Relaxed crystal structures

Fe(SO4)(OH) (C2/c), relaxed in r2SCAN+U+rVV10:
{"group": "C2/c", "cell": {"a": 6.852, "b": 7.844, "c": 7.19, "beta": 116.9}, "sites": [["Fe", "4b", 0, 0.5, 0], ["S", "4e", 0, 0.1619, 0.25], ["O", "8f", 0.1751, 0.053, 0.4006], ["O", "8f", 0.0896, 0.2706, 0.1381], ["O", "4e", 0, 0.5964, 0.25], ["H", "4e", 0, 0.7197, 0.25]]}

FeF3·2H2O (C2/m), relaxed in r2SCAN+U+rVV10:
{"group": "C2/m", "cell": {"a": 7.154, "b": 7.431, "c": 3.874, "beta": 115.4}, "sites": [["Fe", "2a", 0, 0, 0], ["F", "2c", 0, 0, 0.5], ["F", "4i", 0.2963, 0, 0.215], ["O", "4g", 0, 0.27, 0], ["H", "8j", 0.0766, 0.3476, 0.8986]]}

FeF3·2H2O (C2/m), relaxed in HSE06+D3:
{"group": "C2/m", "cell": {"a": 7.27, "b": 7.495, "c": 3.874, "beta": 111.38}, "sites": [["Fe", "2a", 0, 0, 0], ["F", "2c", 0, 0, 0.5], ["F", "4i", 0.282, 0, 0.1742], ["O", "4g", 0, 0.268, 0], ["H", "8j", 0.0856, 0.3449, 0.9185]]}

Fe2OF4·4H2O (Immm), relaxed in r2SCAN+U+rVV10:
{"group": "Immm", "cell": {"a": 13.505, "b": 7.318, "c": 3.893}, "sites": [["Fe", "4e", 0.1312, 0, 0], ["O", "2a", 0, 0, 0], ["F", "4f", 0.1565, 0, 0.5], ["F", "4e", 0.2924, 0, 0], ["O", "8n", 0.1507, 0.2777, 0], ["H", "16o", 0.1714, 0.3481, 0.2017]]}

Fe2OF4·4H2O (C2/m), relaxed in r2SCAN+U+rVV10:
{"group": "C2/m", "cell": {"a": 10.386, "b": 3.902, "c": 9.29, "beta": 120.81}, "sites": [["Fe", "4i", 0.1636, 0, 0.2039], ["O", "2a", 0, 0, 0], ["O", "4i", 0.3267, 0, 0.1379], ["O", "4i", 0.3423, 0, 0.4547], ["H", "8j", 0.107, 0.3013, 0.8167], ["H", "8j", 0.118, 0.2999, 0.4726], ["F", "4i", 0.0348, 0, 0.3111], ["F", "4i", 0.306, 0, 0.7604]]}

Sr2FeO3 (Immm), relaxed in r2SCAN+U+rVV10:
{"group": "Immm", "cell": {"a": 3.51, "b": 3.93, "c": 12.9}, "sites": [["Fe", "2a", 0, 0, 0], ["Sr", "4i", 0, 0, 0.3504], ["O", "4i", 0, 0, 0.1572], ["O", "2d", 0, 0.5, 0]]}

FeOCl·2H2O (Pmmn), relaxed in r2SCAN+U+rVV10:
{"group": "Pmmn", "origin": 2, "cell": {"a": 3.624, "b": 9.233, "c": 5.471}, "sites": [["Fe", "2a", 0.25, 0.25, 0.7604], ["Cl", "2a", 0.25, 0.25, 0.203], ["O", "2b", 0.75, 0.25, 0.7098], ["O", "4e", 0.25, 0.4765, 0.7257], ["H", "8g", 0.4603, 0.5415, 0.7334]]}

CsFeO2 (Fd-3m), relaxed in r2SCAN+U+rVV10:
{"group": "Fd-3m", "origin": 2, "cell": {"a": 8.503}, "sites": [["Fe", "8a", 0.125, 0.125, 0.125], ["Cs", "8b", 0.375, 0.375, 0.375], ["O", "16c", 0, 0, 0]]}

Fe2(OH)2F4·3H2O (C2), relaxed in r2SCAN+U+rVV10:
{"group": "C2", "cell": {"a": 14.816, "b": 3.929, "c": 6.281, "beta": 111.17}, "sites": [["Fe", "4c", 0.104, 0, 0.0193], ["F", "4c", 0.1176, 0.4981, 0.0236], ["F", "4c", 0.1533, -0.0131, 0.7668], ["O", "4c", 0.9716, -0.0045, 0.7833], ["O", "4c", 0.2379, -0.0057, 0.2684], ["O", "2b", 0, 0.4606, 0.5], ["H", "4c", 0.9645, 0.1698, 0.6659], ["H", "4c", 0.2781, 0.1929, 0.2641], ["H", "4c", 0.2771, 0.7929, 0.2654], ["H", "4c", 0.0472, 0.6148, 0.6013]]}

Fe2(OH)2F4·3H2O (C2), relaxed in r2SCAN+U+rVV10:
{"group": "C2", "cell": {"a": 9.223, "b": 3.929, "c": 11.018, "beta": 113.9}, "sites": [["Fe", "4c", 0.9378, 0, 0.8508], ["F", "4c", 0.9335, 0.4986, 0.8514], ["F", "4c", 0.0343, 0.0314, 0.7276], ["O", "4c", 0.1484, -0.0107, 0.0078], ["O", "4c", 0.7271, -0.057, 0.6964], ["O", "2b", 0, 0.7786, 0.5], ["H", "4c", 0.218, 0.1791, 0.0069], ["H", "4c", 0.6522, 0.7922, 0.7147], ["H", "4c", 0.6623, 0.1005, 0.6258], ["H", "4c", -0.0177, 0.9221, 0.5651]]}
